Relaxed structures from a DFT study of the O vacancy at the prismatic stacking fault on (11-20) in ZnO (P63mc)

They can include metastable forms and reference structures, such as a clean host or a free molecule. Learned potentials proposed many of the starting structures, and made any amorphous part.

A guest at one site (O119Zn120), relaxed in r2SCAN:
239
Lattice="10.4233 0 0 0 11.2085 0 -2.6058 0 24.4823" pbc="T T T"
Zn 0.007 0.932 0.705
O 3.235 0.934 0.715
Zn 5.216 0.933 0.7
O 8.448 0.934 0.699
O 0.631 4.663 0.701
Zn 2.612 4.662 0.707
O 5.842 4.663 0.699
Zn 7.823 4.665 0.699
Zn 0.005 6.533 0.696
O 3.236 6.534 0.698
Zn 5.216 6.534 0.694
O 8.448 6.535 0.694
O 0.631 10.27 0.698
Zn 2.61 10.272 0.703
O 5.841 10.271 0.694
Zn 7.822 10.272 0.696
O 0.634 1.857 2.329
O 5.841 1.857 2.327
Zn 7.823 1.861 2.324
Zn 0.008 3.727 2.321
O 3.237 3.727 2.326
Zn 5.217 3.728 2.319
O 8.45 3.73 2.317
O 0.631 7.465 2.317
Zn 2.61 7.465 2.321
O 5.842 7.465 2.315
Zn 7.822 7.467 2.315
Zn 0.005 9.335 2.317
O 3.235 9.337 2.325
Zn 5.216 9.335 2.313
O 8.448 9.337 2.314
Zn 2.615 1.855 2.351
O 8.452 0.93 3.944
O 0.634 4.657 3.942
O 5.845 4.657 3.941
Zn 7.825 4.663 3.938
Zn 0.006 6.526 3.934
O 3.236 6.527 3.938
Zn 5.215 6.526 3.932
O 8.449 6.533 3.933
O 0.632 10.263 3.939
Zn 2.611 10.267 3.948
O 5.841 10.266 3.934
Zn 7.821 10.27 3.933
Zn 0.011 0.926 3.954
O 3.234 0.931 3.985
Zn 5.215 0.928 3.952
Zn 2.615 4.653 3.955
Zn 5.212 9.328 5.55
O 0.641 1.85 5.576
Zn 2.621 1.848 5.638
O 5.848 1.849 5.578
Zn 7.831 1.86 5.569
Zn 0.01 3.717 5.559
O 3.246 3.716 5.571
Zn 5.224 3.72 5.562
O 8.453 3.731 5.556
O 0.63 7.456 5.556
Zn 2.609 7.454 5.561
O 5.839 7.459 5.554
Zn 7.819 7.468 5.552
Zn 0.003 9.326 5.555
O 3.23 9.331 5.574
O 8.446 9.337 5.554
Zn 0.035 0.931 7.21
Zn 5.204 0.921 7.196
O 8.472 0.945 7.193
O 0.637 4.639 7.182
Zn 2.614 4.614 7.206
O 5.852 4.646 7.184
Zn 7.832 4.664 7.177
Zn 0.001 6.499 7.161
O 3.236 6.497 7.169
Zn 5.215 6.509 7.163
O 8.447 6.536 7.17
O 0.622 10.257 7.176
Zn 2.597 10.289 7.177
O 5.842 10.267 7.159
Zn 7.819 10.295 7.157
O 3.229 0.94 7.29
O 0.75 1.831 8.823
O 5.829 1.841 8.83
Zn 7.793 1.876 8.807
Zn 0.05 3.68 8.81
O 3.242 3.671 8.827
Zn 5.219 3.717 8.811
O 8.487 3.725 8.787
Zn 2.607 7.445 8.771
O 0.633 7.456 8.77
O 5.842 7.469 8.774
Zn 7.819 7.48 8.79
Zn -0.028 9.312 8.781
O 3.233 9.326 8.788
Zn 5.218 9.335 8.781
O 8.425 9.356 8.788
Zn 2.744 1.736 9.101
Zn 0.017 0.958 10.372
Zn 4.971 1.011 10.393
O 8.492 1.004 10.383
O 0.667 4.612 10.393
Zn 2.639 4.626 10.392
O 5.888 4.624 10.385
Zn 7.86 4.636 10.372
Zn 0.026 6.566 10.373
O 3.264 6.598 10.381
Zn 5.236 6.574 10.374
O 8.48 6.599 10.38
Zn 2.569 10.097 10.398
O 0.634 10.178 10.388
O 5.81 10.291 10.352
Zn 7.787 10.286 10.361
Zn 2.706 1.058 11.997
O 0.728 0.999 12.209
O 5.84 1.043 12.199
Zn 7.805 1.003 12.229
O 8.481 4.622 12.249
O 0.661 6.61 12.245
O 5.875 6.616 12.243
O 8.447 10.24 12.235
O 3.267 10.276 12.184
Zn 5.258 10.279 12.237
Zn 0.027 4.648 12.259
O 3.282 4.635 12.257
Zn 5.254 4.649 12.255
Zn 2.631 6.577 12.255
Zn 7.845 6.58 12.25
Zn -0.008 10.271 12.259
O 3.227 1.843 13.742
Zn 0.036 1.873 13.796
Zn 5.2 1.894 13.82
O 8.474 1.862 13.827
Zn 2.619 3.718 13.826
Zn 7.835 3.729 13.841
Zn 0.009 7.5 13.835
O 3.238 7.509 13.837
Zn 5.216 7.503 13.831
O 8.455 7.481 13.85
Zn 7.82 9.346 13.833
O 0.636 9.371 13.84
Zn 2.612 9.383 13.801
O 5.839 9.376 13.833
O 0.642 3.749 13.852
O 5.857 3.753 13.855
Zn 2.606 0.946 15.395
Zn 7.822 0.94 15.449
O 0.629 0.955 15.444
O 5.841 0.961 15.441
O 3.234 4.674 15.448
Zn 2.608 6.546 15.45
O 3.234 10.286 15.439
Zn 0.003 4.69 15.465
Zn 5.212 4.695 15.465
O 8.449 4.674 15.465
Zn 7.816 6.539 15.465
O 0.631 6.558 15.458
O 5.838 6.563 15.456
Zn -0.001 10.299 15.466
Zn 5.211 10.304 15.463
O 8.444 10.278 15.459
O 3.23 1.869 17.036
Zn 0.005 1.879 17.067
Zn 5.211 1.881 17.067
O 8.446 1.872 17.07
O 0.629 3.749 17.079
Zn 2.608 3.742 17.07
Zn 7.819 3.741 17.082
O 5.839 3.75 17.077
Zn 0.003 7.484 17.08
O 3.232 7.481 17.07
Zn 5.212 7.488 17.079
O 8.446 7.478 17.079
Zn 7.819 9.348 17.079
O 0.629 9.354 17.075
Zn 2.609 9.353 17.061
O 5.839 9.357 17.071
O 0.629 0.946 18.691
Zn 2.61 0.945 18.671
O 5.838 0.947 18.688
Zn 7.82 0.942 18.693
O -1.978 4.674 18.702
Zn 0.003 4.677 18.702
O 3.233 4.674 18.693
Zn 5.213 4.679 18.7
O 0.628 6.547 18.698
Zn 2.608 6.546 18.692
O 5.839 6.549 18.696
Zn 7.82 6.544 18.7
O -1.977 10.281 18.699
Zn 0.004 10.284 18.698
O 3.233 10.282 18.687
Zn 5.213 10.285 18.696
O -1.977 1.869 20.317
Zn 0.005 1.87 20.318
O 3.232 1.868 20.304
Zn 5.213 1.872 20.314
O 0.629 3.741 20.32
Zn 2.608 3.74 20.314
O 5.84 3.742 20.317
Zn 7.82 3.739 20.321
O -1.977 7.476 20.32
Zn 0.003 7.478 20.32
O 3.234 7.477 20.314
Zn 5.214 7.478 20.319
O 0.629 9.348 20.317
Zn 2.609 9.348 20.309
O 5.84 9.348 20.313
Zn 7.821 9.346 20.318
O 0.629 0.939 21.942
Zn 2.61 0.938 21.931
O 5.84 0.939 21.935
Zn 7.822 0.937 21.94
O -1.976 4.67 21.942
Zn 0.004 4.67 21.944
O 3.234 4.669 21.937
Zn 5.215 4.671 21.94
O 0.629 6.541 21.939
Zn 2.609 6.54 21.934
O 5.841 6.541 21.936
Zn 7.821 6.54 21.939
O -1.976 10.276 21.94
Zn 0.004 10.277 21.941
O 3.235 10.276 21.934
Zn 5.215 10.277 21.937
O -1.975 1.864 23.564
Zn 0.006 1.864 23.571
O 3.234 1.864 23.558
Zn 5.215 1.866 23.56
O 0.63 3.735 23.563
Zn 2.61 3.735 23.558
O 5.842 3.736 23.558
Zn 7.822 3.734 23.562
O -1.976 7.47 23.56
Zn 0.004 7.471 23.562
O 3.235 7.47 23.557
Zn 5.215 7.472 23.558
O 0.629 9.342 23.562
Zn 2.61 9.341 23.554
O 5.841 9.342 23.556
Zn 7.822 9.341 23.559

A guest at one site (O119Zn120), relaxed in r2SCAN:
239
Lattice="10.4233 0 0 0 11.2085 0 -2.6058 0 24.4823" pbc="T T T"
Zn 0.002 0.937 0.704
O 3.232 0.939 0.713
Zn 5.212 0.936 0.702
O 8.444 0.937 0.702
O 0.629 4.668 0.707
Zn 2.609 4.667 0.722
O 5.837 4.667 0.707
Zn 7.818 4.669 0.704
Zn 0.002 6.538 0.701
O 3.232 6.539 0.708
Zn 5.212 6.538 0.7
O 8.445 6.539 0.698
O 0.627 10.275 0.7
Zn 2.607 10.276 0.707
O 5.838 10.274 0.699
Zn 7.818 10.276 0.698
O 0.628 1.869 2.324
Zn 2.608 1.871 2.337
O 5.836 1.87 2.323
Zn 7.817 1.871 2.322
Zn 0.004 3.739 2.331
Zn 5.21 3.74 2.332
O 8.445 3.74 2.327
O 0.628 7.473 2.32
Zn 2.608 7.472 2.331
O 5.838 7.471 2.321
Zn 7.819 7.474 2.317
Zn 0.002 9.343 2.321
O 3.232 9.345 2.331
Zn 5.212 9.341 2.319
O 8.444 9.344 2.319
O 3.229 3.745 2.356
Zn 0 0.935 3.944
Zn 5.214 0.935 3.943
O 8.443 0.939 3.943
Zn 7.822 4.674 3.948
Zn 0.001 6.543 3.941
Zn 5.212 6.541 3.942
O 8.444 6.544 3.938
O 0.629 10.275 3.94
O 5.836 10.272 3.941
Zn 7.817 10.277 3.938
O 3.232 0.939 3.964
O 0.627 4.673 3.952
Zn 2.606 4.677 3.989
O 5.838 4.67 3.957
O 3.234 6.547 3.955
Zn 2.608 10.272 3.956
O 0.622 1.874 5.56
Zn 2.6 1.882 5.577
O 5.845 1.871 5.559
Zn 7.827 1.879 5.563
Zn 0.009 3.748 5.58
Zn 5.206 3.734 5.571
O 3.226 3.754 5.626
O 8.446 3.752 5.576
O 0.628 7.472 5.563
Zn 2.607 7.463 5.588
O 5.838 7.47 5.568
Zn 7.821 7.477 5.56
Zn 0.005 9.343 5.563
O 3.226 9.347 5.589
Zn 5.208 9.341 5.563
O 8.446 9.347 5.559
Zn 0.015 0.95 7.193
Zn 5.201 0.944 7.174
O 3.224 1.01 7.234
O 8.453 0.958 7.189
O 5.785 4.64 7.227
O 0.689 4.657 7.193
Zn 7.765 4.675 7.185
Zn 0.01 6.507 7.166
O 3.225 6.488 7.193
Zn 5.202 6.525 7.173
O 8.449 6.527 7.167
O 0.632 10.288 7.172
Zn 2.608 10.34 7.189
O 5.839 10.291 7.17
Zn 7.819 10.303 7.164
Zn 2.672 4.585 7.345
O 0.709 1.898 8.782
O 5.805 1.925 8.782
Zn 7.781 1.901 8.797
Zn 2.694 2.134 8.817
Zn -0.011 3.733 8.797
Zn 4.961 3.733 8.813
O 8.459 3.747 8.777
O 0.635 7.471 8.774
Zn 2.61 7.49 8.789
O 5.857 7.474 8.777
Zn 7.836 7.482 8.788
Zn 0.008 9.338 8.789
Zn 5.226 9.34 8.792
O 3.248 9.352 8.78
O 8.455 9.351 8.775
Zn 2.718 4.537 10.195
O 5.831 4.578 10.344
O 3.271 6.515 10.328
Zn 2.629 10.304 10.345
Zn 0.046 0.996 10.36
Zn 5.231 0.994 10.38
O 8.491 1.014 10.371
O 3.255 1.064 10.357
O 0.737 4.602 10.358
Zn 7.8 4.623 10.363
Zn 0.037 6.549 10.361
Zn 5.244 6.556 10.359
O 8.484 6.572 10.369
O 0.662 10.24 10.37
O 5.877 10.248 10.37
Zn 7.85 10.262 10.366
O 0.664 1.008 12.239
Zn 2.635 0.998 12.239
O 5.883 1.007 12.242
Zn 7.856 0.98 12.244
O 3.256 4.533 12.151
Zn 0.05 4.608 12.215
Zn 5.223 4.607 12.229
O 8.493 4.582 12.217
Zn 2.628 6.485 12.201
Zn 7.858 6.547 12.242
O 0.661 6.576 12.231
O 5.881 6.565 12.225
O 3.273 10.246 12.217
O 8.483 10.224 12.237
Zn 0.032 10.257 12.242
Zn 5.244 10.257 12.243
Zn 0.013 1.877 13.842
Zn 5.228 1.876 13.843
O 0.644 3.745 13.84
Zn 2.622 3.722 13.801
O 5.855 3.746 13.839
Zn 7.834 3.727 13.826
O 3.239 7.433 13.79
Zn 0.018 7.475 13.818
Zn 5.219 7.467 13.809
O 8.46 7.455 13.836
O 0.646 9.345 13.833
Zn 2.625 9.315 13.792
O 5.849 9.338 13.832
Zn 7.829 9.325 13.822
O 3.253 1.855 13.854
O 8.46 1.857 13.856
O 3.236 4.658 15.434
Zn 2.61 6.529 15.437
O 5.84 6.547 15.448
O 3.235 10.245 15.437
O 0.632 0.933 15.464
Zn 2.61 0.907 15.46
O 5.844 0.93 15.464
Zn 7.822 0.914 15.468
Zn 0.005 4.681 15.457
Zn 5.214 4.679 15.458
O 8.449 4.661 15.456
O 0.633 6.548 15.453
Zn 7.818 6.528 15.459
Zn 0.006 10.274 15.456
Zn 5.212 10.272 15.456
O 8.45 10.256 15.454
Zn 0.005 1.868 17.081
O 3.235 1.858 17.073
Zn 5.214 1.866 17.08
O 8.448 1.86 17.08
O 0.63 3.739 17.074
Zn 2.611 3.73 17.061
O 5.84 3.737 17.072
Zn 7.822 3.73 17.076
Zn 0.004 7.47 17.076
O 3.234 7.459 17.061
Zn 5.214 7.47 17.073
O 8.447 7.463 17.076
O 0.629 9.34 17.077
Zn 2.609 9.331 17.068
O 5.841 9.34 17.075
Zn 7.821 9.333 17.078
O 0.629 0.934 18.703
Zn 2.609 0.93 18.698
O 5.84 0.933 18.701
Zn 7.821 0.93 18.702
O -1.977 4.663 18.698
Zn 0.004 4.666 18.699
O 3.233 4.661 18.689
Zn 5.214 4.666 18.696
O 0.629 6.538 18.698
Zn 2.609 6.533 18.689
O 5.839 6.537 18.694
Zn 7.82 6.533 18.698
O -1.977 10.268 18.698
Zn 0.003 10.272 18.699
O 3.233 10.266 18.69
Zn 5.214 10.272 18.696
O -1.977 1.864 20.322
Zn 0.003 1.866 20.325
O 3.233 1.864 20.319
Zn 5.214 1.866 20.321
O 0.628 3.737 20.324
Zn 2.608 3.735 20.315
O 5.839 3.737 20.319
Zn 7.821 3.735 20.322
O -1.978 7.467 20.319
Zn 0.003 7.469 20.32
O 3.233 7.466 20.312
Zn 5.214 7.469 20.316
O 0.628 9.34 20.321
Zn 2.608 9.337 20.315
O 5.839 9.339 20.318
Zn 7.82 9.338 20.32
O 0.627 0.935 21.948
Zn 2.607 0.933 21.941
O 5.839 0.934 21.942
Zn 7.82 0.933 21.944
O -1.978 4.667 21.944
Zn 0.003 4.667 21.949
O 3.232 4.666 21.94
Zn 5.213 4.668 21.941
O 0.628 6.539 21.944
Zn 2.608 6.537 21.937
O 5.839 6.538 21.939
Zn 7.82 6.537 21.941
O -1.978 10.271 21.941
Zn 0.002 10.272 21.943
O 3.233 10.271 21.937
Zn 5.213 10.272 21.939
O -1.978 1.867 23.564
Zn 0.002 1.868 23.57
O 3.233 1.867 23.562
Zn 5.213 1.868 23.562
O 0.626 3.74 23.576
Zn 2.607 3.737 23.565
O 5.839 3.738 23.564
Zn 7.82 3.737 23.567
O -1.978 7.47 23.562
Zn 0.002 7.47 23.567
O 3.232 7.469 23.56
Zn 5.213 7.471 23.559
O 0.627 9.342 23.567
Zn 2.607 9.34 23.56
O 5.839 9.341 23.561
Zn 7.819 9.34 23.562

A guest at one site (O119Zn120), relaxed in r2SCAN:
239
Lattice="10.4233 0 0 0 11.2085 0 -2.6058 0 24.4823" pbc="T T T"
Zn 0.004 0.935 0.687
O 3.233 0.937 0.676
Zn 5.214 0.935 0.684
O 8.447 0.936 0.687
O 0.629 4.668 0.689
Zn 2.609 4.668 0.682
O 5.84 4.668 0.686
Zn 7.821 4.669 0.689
Zn 0.004 6.538 0.691
O 3.234 6.54 0.685
Zn 5.214 6.538 0.689
O 8.447 6.539 0.691
O 0.629 10.273 0.69
Zn 2.608 10.274 0.683
O 5.84 10.273 0.688
Zn 7.821 10.275 0.69
O 0.629 1.865 2.311
Zn 2.609 1.867 2.301
O 5.84 1.866 2.306
Zn 7.821 1.868 2.309
Zn 0.004 3.736 2.311
O 3.234 3.738 2.306
Zn 5.214 3.736 2.308
O 8.447 3.738 2.311
O 0.629 7.471 2.313
Zn 2.609 7.472 2.307
O 5.84 7.471 2.309
Zn 7.821 7.473 2.311
Zn 0.003 9.341 2.312
O 3.234 9.343 2.306
Zn 5.214 9.341 2.309
O 8.446 9.343 2.311
Zn 0.004 0.935 3.935
O 3.234 0.939 3.927
Zn 5.214 0.935 3.929
O 8.447 0.939 3.932
O 0.629 4.668 3.933
Zn 2.609 4.671 3.927
O 5.84 4.668 3.929
Zn 7.821 4.672 3.93
Zn 0.004 6.539 3.935
O 3.234 6.542 3.93
Zn 5.214 6.538 3.93
O 8.447 6.542 3.933
O 0.628 10.273 3.935
Zn 2.608 10.276 3.928
O 5.84 10.273 3.93
Zn 7.821 10.277 3.931
Zn 5.215 3.734 5.55
O 0.628 1.863 5.561
Zn 2.609 1.871 5.551
O 5.841 1.864 5.552
Zn 7.822 1.872 5.554
Zn 0.004 3.735 5.556
O 3.234 3.742 5.551
O 8.447 3.742 5.553
O 0.629 7.469 5.559
Zn 2.609 7.476 5.551
O 5.841 7.469 5.552
Zn 7.821 7.477 5.553
Zn 0.004 9.34 5.558
O 3.235 9.347 5.551
Zn 5.215 9.339 5.551
O 8.447 9.347 5.554
Zn 0.003 0.926 7.182
O 3.235 0.945 7.174
Zn 5.214 0.926 7.169
O 8.449 0.945 7.176
O 0.63 4.665 7.178
Zn 2.608 4.683 7.166
O 5.842 4.665 7.169
Zn 7.82 4.684 7.168
Zn 0.003 6.534 7.179
Zn 5.214 6.532 7.169
O 3.236 6.551 7.174
O 8.449 6.552 7.175
O 0.63 10.266 7.181
Zn 2.607 10.285 7.167
O 5.842 10.267 7.172
Zn 7.821 10.286 7.17
O 0.639 1.857 8.808
Zn 2.616 1.878 8.804
O 5.852 1.859 8.789
Zn 7.831 1.88 8.806
Zn 0.013 3.729 8.807
O 3.246 3.747 8.785
Zn 5.224 3.729 8.797
O 8.46 3.749 8.785
O 0.638 7.465 8.805
Zn 2.616 7.481 8.806
O 5.853 7.466 8.789
Zn 7.833 7.486 8.807
Zn 0.015 9.339 8.819
Zn 5.224 9.335 8.802
O 3.245 9.352 8.789
O 8.46 9.356 8.792
Zn 0.031 0.988 10.429
O 3.267 1.006 10.409
Zn 5.242 0.979 10.398
O 8.484 1.007 10.407
O 0.666 4.6 10.411
Zn 2.638 4.632 10.391
O 5.875 4.61 10.394
Zn 7.847 4.637 10.389
Zn 0.032 6.56 10.409
O 3.268 6.595 10.401
Zn 5.241 6.57 10.39
O 8.484 6.597 10.399
O 0.666 10.234 10.413
Zn 2.64 10.248 10.389
O 5.873 10.225 10.395
Zn 7.845 10.254 10.389
O 0.65 0.995 12.325
Zn 2.623 0.96 12.275
O 5.883 1.004 12.269
Zn 7.861 0.978 12.284
Zn 0.03 4.597 12.285
O 3.272 4.602 12.264
Zn 5.248 4.632 12.268
O 8.482 4.604 12.26
O 0.659 6.58 12.286
Zn 2.631 6.564 12.272
O 5.878 6.594 12.26
Zn 7.852 6.568 12.271
Zn 0.017 10.245 12.279
O 3.278 10.216 12.258
Zn 5.252 10.247 12.27
O 8.473 10.217 12.259
Zn 7.842 3.7 13.847
Zn 5.227 7.491 13.847
Zn 2.608 9.339 13.847
O 3.2 1.832 13.905
O 8.519 1.846 13.883
Zn 5.179 1.868 13.857
O 0.631 3.677 13.882
Zn 2.609 3.717 13.852
O 5.858 3.723 13.861
Zn 0.013 7.512 13.864
O 3.247 7.477 13.862
O 8.459 7.474 13.865
Zn 7.841 9.345 13.869
O 0.63 9.392 13.905
O 5.857 9.36 13.878
Zn 0.083 1.766 14.035
Zn 2.362 0.923 15.472
O 5.84 0.94 15.467
Zn 7.795 0.922 15.472
Zn -0.003 4.674 15.469
O 3.242 4.664 15.467
Zn 5.222 4.674 15.472
O 8.444 4.661 15.467
O 0.634 6.536 15.47
Zn 2.611 6.527 15.473
O 5.84 6.542 15.469
Zn 7.817 6.524 15.473
O 3.187 10.321 15.468
Zn 5.164 10.305 15.473
O 8.513 10.297 15.469
Zn 0.074 10.501 15.473
Zn 0.075 1.758 16.884
O 3.189 1.838 17.035
O 0.62 9.39 17.037
Zn 5.168 1.862 17.066
O 8.51 1.851 17.056
O 0.62 3.67 17.051
Zn 2.599 3.723 17.072
O 5.847 3.716 17.079
Zn 7.834 3.705 17.078
Zn 0.002 7.511 17.061
O 3.236 7.484 17.079
Zn 5.218 7.486 17.081
O 8.447 7.481 17.077
Zn 2.6 9.347 17.081
O 5.846 9.355 17.064
Zn 7.833 9.353 17.061
O 0.62 0.944 18.623
Zn 2.6 0.928 18.686
O 5.846 0.943 18.678
Zn 7.833 0.942 18.672
Zn 0.004 4.646 18.659
O -1.975 4.664 18.687
O 3.235 4.663 18.682
Zn 5.218 4.667 18.689
O 0.623 6.53 18.667
Zn 2.604 6.533 18.689
O 5.842 6.537 18.693
Zn 7.824 6.534 18.69
O -1.982 10.275 18.696
Zn -0.005 10.281 18.684
O 3.241 10.274 18.697
Zn 5.223 10.28 18.693
O -1.976 1.867 20.301
Zn 0.003 1.868 20.259
O 3.236 1.865 20.297
Zn 5.219 1.866 20.304
O 0.631 3.737 20.295
Zn 2.61 3.735 20.307
O 5.841 3.737 20.312
Zn 7.821 3.737 20.31
O -1.975 7.468 20.311
Zn 0.004 7.462 20.295
O 3.232 7.466 20.309
Zn 5.213 7.469 20.312
O 0.628 9.338 20.294
Zn 2.61 9.336 20.311
O 5.839 9.339 20.311
Zn 7.819 9.337 20.311
O 0.625 0.939 21.896
Zn 2.606 0.935 21.92
O 5.842 0.935 21.926
Zn 7.823 0.934 21.922
O -1.976 4.668 21.93
Zn 0.004 4.665 21.918
O 3.235 4.666 21.928
Zn 5.215 4.669 21.932
O 0.628 6.538 21.923
Zn 2.608 6.536 21.931
O 5.841 6.539 21.933
Zn 7.821 6.537 21.931
O -1.976 10.272 21.93
Zn 0.003 10.273 21.918
O 3.233 10.273 21.929
Zn 5.214 10.274 21.931
O -1.976 1.864 23.546
Zn 0.005 1.863 23.528
O 3.233 1.864 23.543
Zn 5.215 1.866 23.547
O 0.628 3.735 23.542
Zn 2.608 3.735 23.549
Zn 0.003 7.471 23.544
O 0.628 9.343 23.542
O 5.841 3.735 23.552
Zn 7.822 3.734 23.55
O -1.977 7.471 23.552
O 3.234 7.471 23.55
Zn 5.215 7.472 23.553
Zn 2.608 9.341 23.55
O 5.84 9.342 23.551
Zn 7.821 9.341 23.551

A guest at one site (O119Zn120), relaxed in r2SCAN:
239
Lattice="10.4233 0 0 0 11.2085 0 -2.6058 0 24.4823" pbc="T T T"
Zn 0.001 0.933 0.706
O 3.234 0.933 0.721
Zn 5.215 0.932 0.704
O 8.444 0.934 0.704
O 0.629 4.671 0.714
O 5.841 4.669 0.717
Zn 7.824 4.67 0.711
Zn 0.003 6.54 0.706
O 3.236 6.541 0.719
Zn 5.215 6.539 0.707
O 8.446 6.54 0.703
O 0.63 10.273 0.705
Zn 2.61 10.266 0.719
O 5.838 10.27 0.706
Zn 7.818 10.273 0.703
Zn 2.608 4.672 0.755
O 0.623 1.872 2.32
Zn 2.6 1.876 2.331
O 5.846 1.871 2.318
Zn 7.828 1.874 2.323
Zn 0.014 3.747 2.343
Zn 5.205 3.734 2.329
O 8.451 3.746 2.336
O 0.63 7.47 2.327
O 5.84 7.469 2.331
Zn 7.823 7.471 2.326
Zn 0.006 9.34 2.326
O 3.228 9.336 2.349
Zn 5.209 9.339 2.326
O 8.447 9.341 2.323
O 3.225 3.748 2.392
Zn 2.609 7.451 2.354
Zn 5.205 0.946 3.935
O 8.451 0.949 3.95
Zn 7.773 4.665 3.948
Zn 0.015 6.513 3.936
Zn 5.204 6.531 3.941
O 8.452 6.52 3.934
O 0.629 10.288 3.938
O 5.84 10.292 3.935
Zn 7.823 10.288 3.934
Zn 0.014 0.951 3.954
O 3.225 0.987 3.98
O 5.793 4.646 3.979
O 0.691 4.659 3.957
O 3.225 6.476 3.961
Zn 2.608 10.316 3.954
Zn 2.679 4.565 4.126
O 0.691 1.898 5.548
O 5.793 1.923 5.548
Zn 7.773 1.894 5.547
Zn 2.678 2.093 5.548
Zn -0.022 3.735 5.547
Zn 4.969 3.736 5.548
O 8.445 3.741 5.548
O 0.625 7.472 5.548
Zn 2.602 7.476 5.547
O 5.847 7.475 5.548
Zn 7.829 7.472 5.547
Zn 0 9.338 5.547
O 3.238 9.34 5.549
Zn 5.217 9.341 5.547
O 8.444 9.343 5.548
Zn 2.68 4.573 6.964
Zn 0.014 0.944 7.137
O 3.226 0.996 7.117
O 8.453 0.957 7.145
O 5.795 4.639 7.116
O 0.694 4.652 7.137
Zn 7.773 4.674 7.142
O 3.226 6.482 7.133
Zn 5.204 6.522 7.147
Zn 2.607 10.328 7.136
Zn 5.204 0.938 7.155
Zn 0.015 6.503 7.154
O 8.454 6.525 7.159
O 0.631 10.283 7.156
O 5.842 10.287 7.158
Zn 7.822 10.299 7.155
O 3.238 3.758 8.701
Zn 2.619 7.462 8.747
O 3.24 9.346 8.74
O 0.636 1.864 8.771
Zn 2.611 1.887 8.778
O 5.858 1.862 8.772
Zn 7.839 1.884 8.782
Zn 0.026 3.739 8.761
Zn 5.215 3.725 8.776
O 8.464 3.755 8.753
O 0.642 7.463 8.761
O 5.853 7.462 8.755
Zn 7.834 7.481 8.775
Zn 0.016 9.333 8.776
Zn 5.219 9.331 8.775
O 8.46 9.35 8.764
Zn 2.636 4.655 10.315
Zn 0.029 0.965 10.368
O 3.271 0.989 10.361
Zn 5.244 0.962 10.367
O 8.48 0.992 10.375
O 0.665 4.618 10.364
O 5.878 4.613 10.361
Zn 7.853 4.64 10.36
Zn 0.029 6.579 10.367
O 3.273 6.606 10.36
Zn 5.245 6.576 10.363
O 8.481 6.603 10.376
O 0.666 10.212 10.375
Zn 2.637 10.23 10.355
O 5.874 10.208 10.373
Zn 7.847 10.238 10.368
O 0.665 0.992 12.239
Zn 2.636 0.961 12.237
O 5.876 0.988 12.239
Zn 7.848 0.964 12.248
Zn 0.035 4.634 12.237
O 3.265 4.599 12.205
Zn 5.237 4.632 12.234
O 8.484 4.607 12.233
O 0.666 6.598 12.237
Zn 2.638 6.562 12.234
O 5.875 6.593 12.236
Zn 7.847 6.568 12.248
Zn 0.031 10.238 12.247
O 3.269 10.209 12.229
Zn 5.241 10.236 12.246
O 8.482 10.211 12.24
Zn 0.014 1.877 13.834
O 3.246 1.855 13.841
Zn 5.224 1.875 13.833
O 8.459 1.857 13.85
O 0.642 3.747 13.845
Zn 2.621 3.728 13.814
O 5.851 3.746 13.84
Zn 7.83 3.727 13.83
Zn 0.014 7.477 13.835
O 3.246 7.455 13.84
Zn 5.224 7.476 13.833
Zn 2.619 9.326 13.828
O 5.852 9.345 13.849
Zn 7.83 9.328 13.836
O 8.459 7.459 13.85
O 0.642 9.348 13.85
O 0.631 0.942 15.465
Zn 2.608 0.923 15.462
O 5.842 0.941 15.463
Zn 7.82 0.923 15.469
Zn 0.003 4.676 15.467
O 3.235 4.656 15.453
Zn 5.214 4.676 15.463
O 8.448 4.658 15.462
O 0.631 6.544 15.466
Zn 2.608 6.524 15.463
O 5.842 6.543 15.463
Zn 7.82 6.525 15.469
Zn 0.003 10.283 15.469
O 3.236 10.262 15.459
Zn 5.214 10.282 15.467
O 8.448 10.264 15.465
Zn 0.004 1.869 17.087
O 3.234 1.861 17.08
Zn 5.214 1.869 17.084
O 8.447 1.862 17.085
O 0.629 3.74 17.087
Zn 2.609 3.732 17.078
O 5.84 3.739 17.081
Zn 7.821 3.732 17.085
Zn 0.004 7.472 17.087
O 3.234 7.464 17.08
Zn 5.215 7.472 17.083
O 8.447 7.465 17.085
O 0.629 9.343 17.086
Zn 2.609 9.335 17.081
O 5.84 9.342 17.083
Zn 7.821 9.335 17.086
O 0.628 0.936 18.71
Zn 2.608 0.932 18.704
O 5.84 0.935 18.705
Zn 7.821 0.932 18.707
O -1.977 4.665 18.707
Zn 0.004 4.668 18.713
O 3.233 4.664 18.703
Zn 5.214 4.668 18.705
O 0.629 6.539 18.71
Zn 2.608 6.535 18.704
O 5.84 6.538 18.704
Zn 7.821 6.535 18.707
O -1.977 10.27 18.706
Zn 0.003 10.273 18.709
O 3.234 10.27 18.703
Zn 5.214 10.273 18.705
O -1.977 1.865 20.327
Zn 0.003 1.867 20.332
O 3.234 1.865 20.325
Zn 5.214 1.867 20.325
O 0.627 3.739 20.339
Zn 2.608 3.736 20.328
O 5.84 3.737 20.327
Zn 7.821 3.736 20.331
O -1.977 7.468 20.327
Zn 0.003 7.469 20.333
O 3.234 7.468 20.326
Zn 5.214 7.47 20.325
O 0.628 9.341 20.331
Zn 2.608 9.339 20.325
O 5.84 9.34 20.325
Zn 7.821 9.338 20.327
Zn 2.608 0.934 21.946
O 5.84 0.935 21.947
Zn 7.82 0.934 21.949
Zn 5.214 4.668 21.95
Zn 2.608 6.536 21.947
O 5.841 6.537 21.946
Zn 7.821 6.536 21.948
O -1.977 10.273 21.947
O 3.234 10.272 21.946
Zn 5.214 10.274 21.945
O 0.627 0.937 21.956
O -1.976 4.666 21.953
Zn 0.005 4.665 21.968
O 3.233 4.666 21.952
O 0.628 6.537 21.955
Zn 0.003 10.274 21.953
O -1.976 1.866 23.569
Zn 0.003 1.868 23.579
O 3.232 1.868 23.567
Zn 5.213 1.868 23.567
O 0.625 3.742 23.602
Zn 2.605 3.738 23.576
O 5.841 3.737 23.572
Zn 7.823 3.737 23.577
O -1.976 7.471 23.568
Zn 0.004 7.468 23.578
O 3.234 7.469 23.568
Zn 5.215 7.472 23.565
O 0.628 9.341 23.576
Zn 2.607 9.339 23.566
O 5.84 9.341 23.565
Zn 7.821 9.34 23.568
